Relaxed structures from a DFT study of S substituting for Si at the coincidence interface of C54 TiSi2(001) with two sheets of graphene

They can include metastable forms and reference structures, such as a clean host or a free molecule. Learned potentials proposed many of the starting structures, and made any amorphous part.

A slab (C48SSi41Ti21), relaxed in r2SCAN+rVV10 with the first 33 atoms held:
111
Lattice="7.103 4.1253 0 -7.1453 4.1253 0 0 0 32.85" pbc="T T F"
C 0.373 1.12 9.804
C -0.817 1.809 9.791
C 1.558 1.809 9.846
C -0.826 3.184 9.804
C 1.55 3.184 9.85
C 3.924 3.184 9.816
C -2.015 3.872 9.819
C 0.36 3.873 9.82
C 2.735 3.872 9.849
C 5.109 3.873 9.774
C -2.023 5.246 9.799
C 0.351 5.247 9.805
C 5.1 5.247 9.793
C -3.213 5.934 9.832
C -0.837 5.934 9.768
C -0.845 7.309 9.757
C 0.34 7.997 9.791
C -3.199 3.184 9.867
C -4.39 3.873 9.879
C -4.398 5.246 9.863
C 2.726 5.246 9.866
C 1.536 5.935 9.852
C 3.912 5.934 9.851
C 1.527 7.309 9.851
Ti 0.351 2.51 13.166
Si -1.908 3.836 13.214
Si 2.838 3.839 13.213
Si -4.543 5.298 13.215
Si 0.211 5.307 13.21
Si 4.976 5.291 13.208
Ti -2.051 6.631 13.166
Ti 2.7 6.632 13.16
Si 0.426 7.975 13.204
C 0.316 1.181 6.487
C -2.067 2.555 6.492
C 0.308 2.555 6.491
C 2.683 2.555 6.504
C -3.256 3.243 6.506
C -0.882 3.243 6.486
C 1.493 3.243 6.501
C 3.868 3.243 6.492
C -5.639 4.617 6.5
C -3.265 4.617 6.503
C -0.89 4.617 6.482
C 1.485 4.617 6.5
C 3.86 4.617 6.495
C 6.234 4.617 6.474
C -4.454 5.306 6.507
C -2.08 5.306 6.486
C 0.295 5.306 6.486
C 2.67 5.306 6.506
C 5.045 5.306 6.484
C -2.088 6.68 6.478
C 0.287 6.68 6.482
C 2.662 6.68 6.51
C -0.903 7.369 6.471
C 1.472 7.369 6.5
Si 1.553 1.844 15.322
Si -0.858 3.173 15.322
Si 3.892 3.174 15.323
Ti -3.225 4.57 15.275
Ti 1.525 4.573 15.278
Ti 6.275 4.569 15.284
Si -0.84 5.967 15.323
Si 3.91 5.966 15.316
Si 1.491 7.3 15.315
Si -0.799 1.824 17.448
Si -3.257 3.187 17.439
Ti -5.601 4.573 17.439
Ti -0.849 4.567 17.445
Ti 3.901 4.569 17.443
Si -3.195 5.95 17.447
Si 1.555 5.955 17.447
Si 1.495 3.191 17.453
Si -0.898 7.312 17.452
Si 0.325 1.119 19.57
Ti -2.031 2.509 19.553
Ti 2.732 2.515 19.568
Si -4.38 3.911 19.555
Si 0.372 3.895 19.584
Si 5.128 3.901 19.567
Si -2.068 5.238 19.57
Si 2.675 5.232 19.561
Ti 0.329 6.627 19.571
Ti 0.346 2.499 21.718
Si -1.993 3.902 21.691
Si 2.75 3.911 21.742
Si -4.436 5.229 21.681
Si 0.301 5.234 21.732
Si 5.02 5.24 21.686
Ti -2.03 6.626 21.692
Ti 2.68 6.636 21.653
Si 0.356 8.016 21.697
Si 1.613 1.807 23.843
Si -3.176 2.015 23.754
Ti -3.188 4.615 23.833
Ti 6.26 4.606 23.782
Si 1.489 7.307 23.807
Si 3.895 3.086 23.868
Si -0.849 3.173 23.879
Ti 1.534 4.554 23.892
Si -0.78 6.015 23.916
Si 3.53 4.732 25.646
Si 1.296 2.949 25.935
Si -0.893 1.834 25.989
Si -3.282 3.205 26.021
Ti -5.729 4.4 25.997
Ti -0.84 4.55 26.036
Ti -1.599 7.328 26.051
Si -3.408 5.559 26.311
S 0.289 6.518 27.1

A slab (C48SSi41Ti21), relaxed in r2SCAN+rVV10 with the first 33 atoms held:
111
Lattice="7.103 4.1253 0 -7.1453 4.1253 0 0 0 32.85" pbc="T T F"
C 0.373 1.12 9.804
C -0.817 1.809 9.791
C 1.558 1.809 9.846
C -0.826 3.184 9.804
C 1.55 3.184 9.85
C 3.924 3.184 9.816
C -2.015 3.872 9.819
C 0.36 3.873 9.82
C 2.735 3.872 9.849
C 5.109 3.873 9.774
C -2.023 5.246 9.799
C 0.351 5.247 9.805
C 5.1 5.247 9.793
C -3.213 5.934 9.832
C -0.837 5.934 9.768
C -0.845 7.309 9.757
C 0.34 7.997 9.791
C -3.199 3.184 9.867
C -4.39 3.873 9.879
C -4.398 5.246 9.863
C 2.726 5.246 9.866
C 1.536 5.935 9.852
C 3.912 5.934 9.851
C 1.527 7.309 9.851
Ti 0.351 2.51 13.166
Si -1.908 3.836 13.214
Si 2.838 3.839 13.213
Si -4.543 5.298 13.215
Si 0.211 5.307 13.21
Si 4.976 5.291 13.208
Ti -2.051 6.631 13.166
Ti 2.7 6.632 13.16
Si 0.426 7.975 13.204
C -0.847 0.51 6.474
C -2.037 1.199 6.484
C 0.338 1.199 6.485
C -4.42 2.573 6.508
C -2.045 2.573 6.492
C 0.33 2.573 6.489
C 2.704 2.573 6.501
C -5.61 3.261 6.498
C -3.235 3.261 6.505
C -0.86 3.261 6.485
C 1.515 3.261 6.499
C 3.89 3.261 6.49
C -5.618 4.636 6.498
C -3.243 4.636 6.501
C -0.868 4.636 6.481
C 1.506 4.636 6.498
C 3.881 4.636 6.494
C -4.433 5.324 6.505
C -2.058 5.324 6.484
C 0.317 5.324 6.484
C 2.692 5.324 6.504
C -2.066 6.698 6.477
C 0.309 6.698 6.48
C -0.881 7.387 6.47
Si 1.556 1.845 15.323
Si -0.859 3.172 15.324
Si 3.891 3.173 15.322
Ti -3.225 4.571 15.273
Ti 1.525 4.572 15.279
Ti 6.274 4.57 15.286
Si -0.841 5.966 15.323
Si 3.91 5.966 15.315
Si 1.492 7.302 15.315
Si -0.801 1.828 17.448
Si -3.257 3.186 17.437
Ti -5.601 4.572 17.441
Ti -0.85 4.57 17.446
Ti 3.9 4.57 17.436
Si -3.194 5.954 17.448
Si 1.554 5.959 17.447
Si 1.494 3.189 17.454
Si -0.895 7.309 17.452
Si 0.329 1.12 19.567
Ti -2.027 2.517 19.561
Ti 2.725 2.508 19.575
Si -4.375 3.912 19.552
Si 0.369 3.907 19.582
Si 5.121 3.895 19.553
Si -2.078 5.234 19.572
Si 2.679 5.225 19.554
Ti 0.328 6.629 19.582
Ti 2.683 6.629 21.64
Ti 0.329 2.506 21.695
Si -1.993 3.913 21.719
Si 2.746 3.921 21.717
Si -4.434 5.223 21.706
Si 5.043 5.223 21.669
Ti -2.039 6.636 21.69
Si 0.326 8.033 21.696
Si 0.293 5.236 21.751
Si -3.117 1.966 23.664
Si -5.545 3.257 23.744
Si 1.568 1.878 23.78
Si -0.873 3.126 23.883
Si 3.928 3.084 23.85
Ti -3.211 4.588 23.933
Ti 1.546 4.589 23.932
Ti 6.266 4.584 23.858
Si -0.925 5.976 23.902
Si 3.714 4.734 25.526
Si 0.672 6.353 25.722
Si 1.314 3.013 25.911
Ti -5.6 4.625 25.855
Ti -1.019 4.446 25.964
Si -0.683 1.804 26.279
Ti 5.733 3.491 26.315
Si -3.4 6.121 26.26
S -3.356 3.875 26.385

A slab (C48SSi41Ti21), relaxed in r2SCAN+rVV10 with the first 33 atoms held:
111
Lattice="7.103 4.1253 0 -7.1453 4.1253 0 0 0 32.85" pbc="T T F"
C 0.373 1.12 9.804
C -0.817 1.809 9.791
C 1.558 1.809 9.846
C -0.826 3.184 9.804
C 1.55 3.184 9.85
C 3.924 3.184 9.816
C -2.015 3.872 9.819
C 0.36 3.873 9.82
C 2.735 3.872 9.849
C 5.109 3.873 9.774
C -2.023 5.246 9.799
C 0.351 5.247 9.805
C 5.1 5.247 9.793
C -3.213 5.934 9.832
C -0.837 5.934 9.768
C -0.845 7.309 9.757
C 0.34 7.997 9.791
C -3.199 3.184 9.867
C -4.39 3.873 9.879
C -4.398 5.246 9.863
C 2.726 5.246 9.866
C 1.536 5.935 9.852
C 3.912 5.934 9.851
C 1.527 7.309 9.851
Ti 0.351 2.51 13.166
Si -1.908 3.836 13.214
Si 2.838 3.839 13.213
Si -4.543 5.298 13.215
Si 0.211 5.307 13.21
Si 4.976 5.291 13.208
Ti -2.051 6.631 13.166
Ti 2.7 6.632 13.16
Si 0.426 7.975 13.204
C -0.842 0.503 6.475
C -2.031 1.191 6.484
C 0.344 1.191 6.487
C -4.414 2.565 6.51
C -2.039 2.565 6.492
C 0.335 2.565 6.491
C 2.71 2.565 6.503
C -5.604 3.254 6.501
C -3.229 3.254 6.506
C -0.854 3.254 6.486
C 1.52 3.254 6.501
C 3.895 3.254 6.491
C -5.612 4.628 6.501
C -3.237 4.628 6.502
C -0.863 4.628 6.482
C 1.512 4.628 6.5
C 3.887 4.628 6.494
C -4.427 5.316 6.506
C -2.052 5.316 6.485
C 0.323 5.316 6.486
C 2.697 5.316 6.506
C -2.06 6.691 6.478
C 0.314 6.69 6.483
C -0.875 7.379 6.471
Si 1.556 1.844 15.324
Si -0.86 3.171 15.324
Si 3.891 3.172 15.322
Ti -3.225 4.571 15.273
Ti 1.525 4.57 15.28
Ti 6.274 4.57 15.288
Si -0.843 5.965 15.322
Si 3.91 5.967 15.313
Si 1.494 7.303 15.313
Si -3.257 3.185 17.44
Ti -5.6 4.572 17.441
Ti -0.846 4.567 17.445
Ti 3.901 4.572 17.433
Si -3.193 5.953 17.446
Si 1.554 5.956 17.445
Si -0.895 7.311 17.449
Si -0.8 1.827 17.451
Si 1.5 3.187 17.456
Si 5.119 3.906 19.547
Si 2.676 5.237 19.55
Si 0.333 1.124 19.57
Ti -2.031 2.517 19.564
Ti 2.733 2.508 19.579
Si -4.371 3.913 19.561
Si 0.371 3.895 19.583
Si -2.076 5.224 19.564
Ti 0.328 6.628 19.572
Ti 0.356 2.496 21.712
Si -6.743 3.898 21.684
Si -2.007 3.916 21.73
Si 2.744 3.922 21.712
Si -4.42 5.221 21.727
Si 0.283 5.237 21.714
Si 5.059 5.226 21.676
Ti -2.038 6.639 21.651
Ti 2.689 6.627 21.659
Si -3.174 1.921 23.749
Ti -0.776 0.451 23.809
Si -0.844 3.111 23.84
Si 3.932 3.194 23.806
Si -5.513 3.295 23.78
Si -0.885 5.993 23.844
Si 1.646 1.928 23.863
Ti 1.477 4.623 23.874
Ti -3.191 4.655 24.01
Si 3.348 4.625 25.679
Si 0.653 6.4 25.728
Ti -0.997 4.408 25.918
Si -0.878 1.744 26.042
Si -3.359 2.922 26.034
Si 1.22 3.084 25.966
Ti 5.405 3.181 26.033
Ti -5.495 4.65 25.992
S -3.123 5.411 26.595

A slab (C48Si42Ti21), relaxed in r2SCAN+rVV10 with the first 33 atoms held:
111
Lattice="7.103 4.1253 0 -7.1453 4.1253 0 0 0 32.85" pbc="T T F"
C 0.373 1.12 9.804
C -0.817 1.809 9.791
C 1.558 1.809 9.846
C -0.826 3.184 9.804
C 1.55 3.184 9.85
C 3.924 3.184 9.816
C -2.015 3.872 9.819
C 0.36 3.873 9.82
C 2.735 3.872 9.849
C 5.109 3.873 9.774
C -2.023 5.246 9.799
C 0.351 5.247 9.805
C 5.1 5.247 9.793
C -3.213 5.934 9.832
C -0.837 5.934 9.768
C -0.845 7.309 9.757
C 0.34 7.997 9.791
C -3.199 3.184 9.867
C -4.39 3.873 9.879
C -4.398 5.246 9.863
C 2.726 5.246 9.866
C 1.536 5.935 9.852
C 3.912 5.934 9.851
C 1.527 7.309 9.851
Ti 0.351 2.51 13.166
Si -1.908 3.836 13.214
Si 2.838 3.839 13.213
Si -4.543 5.298 13.215
Si 0.211 5.307 13.21
Si 4.976 5.291 13.208
Ti -2.051 6.631 13.166
Ti 2.7 6.632 13.16
Si 0.426 7.975 13.204
C -0.833 0.565 6.475
C -2.023 1.254 6.485
C 0.352 1.254 6.486
C -4.405 2.628 6.508
C -2.031 2.628 6.492
C 0.344 2.628 6.49
C 2.719 2.628 6.5
C -5.595 3.316 6.497
C -3.22 3.317 6.505
C -0.846 3.317 6.486
C 1.529 3.317 6.498
C 3.904 3.316 6.49
C -5.603 4.691 6.498
C -3.229 4.691 6.501
C -0.854 4.691 6.481
C 1.521 4.691 6.497
C 3.896 4.691 6.494
C -4.418 5.379 6.504
C -2.044 5.379 6.484
C 0.331 5.379 6.483
C 2.706 5.379 6.504
C -2.052 6.753 6.477
C 0.323 6.753 6.48
C -0.867 7.442 6.47
Si 1.556 1.845 15.323
Si -0.858 3.172 15.323
Si 3.891 3.174 15.323
Ti -3.224 4.571 15.273
Ti 1.525 4.572 15.278
Ti 6.275 4.569 15.286
Si -0.84 5.967 15.324
Si 3.91 5.965 15.315
Si 1.491 7.3 15.316
Si -0.796 1.823 17.447
Si -3.255 3.186 17.436
Ti -5.598 4.572 17.44
Ti -0.847 4.568 17.448
Ti 3.902 4.57 17.441
Si -3.194 5.952 17.446
Si 1.556 5.957 17.449
Si 1.496 3.191 17.454
Si -0.894 7.31 17.453
Si 0.331 1.12 19.568
Ti -2.026 2.513 19.553
Ti 2.729 2.512 19.57
Si -4.373 3.904 19.552
Si 0.374 3.903 19.586
Si 5.128 3.902 19.561
Si -2.072 5.236 19.569
Si 2.677 5.229 19.561
Ti 0.329 6.626 19.582
Ti 0.349 2.5 21.706
Si -1.984 3.908 21.694
Si 2.768 3.919 21.734
Si -4.432 5.22 21.683
Si 0.301 5.236 21.749
Si 5.033 5.23 21.672
Ti -2.036 6.633 21.683
Ti 2.69 6.631 21.655
Si 0.343 8.025 21.698
Si -3.143 1.995 23.734
Si 1.64 1.877 23.813
Si -5.527 3.259 23.784
Ti 6.263 4.593 23.821
Si -0.853 3.129 23.86
Si 3.938 3.098 23.884
Ti -3.187 4.611 23.867
Ti 1.538 4.581 23.917
Si -0.878 5.996 23.899
Si 3.604 4.748 25.64
Si 0.81 6.301 25.772
Si 1.27 2.997 25.902
Ti -0.958 4.432 25.972
Ti -5.646 4.606 25.965
Si -0.886 1.766 26.125
Si -3.37 3.247 26.078
Ti 5.654 3.289 26.135
Si -3.324 5.638 26.358
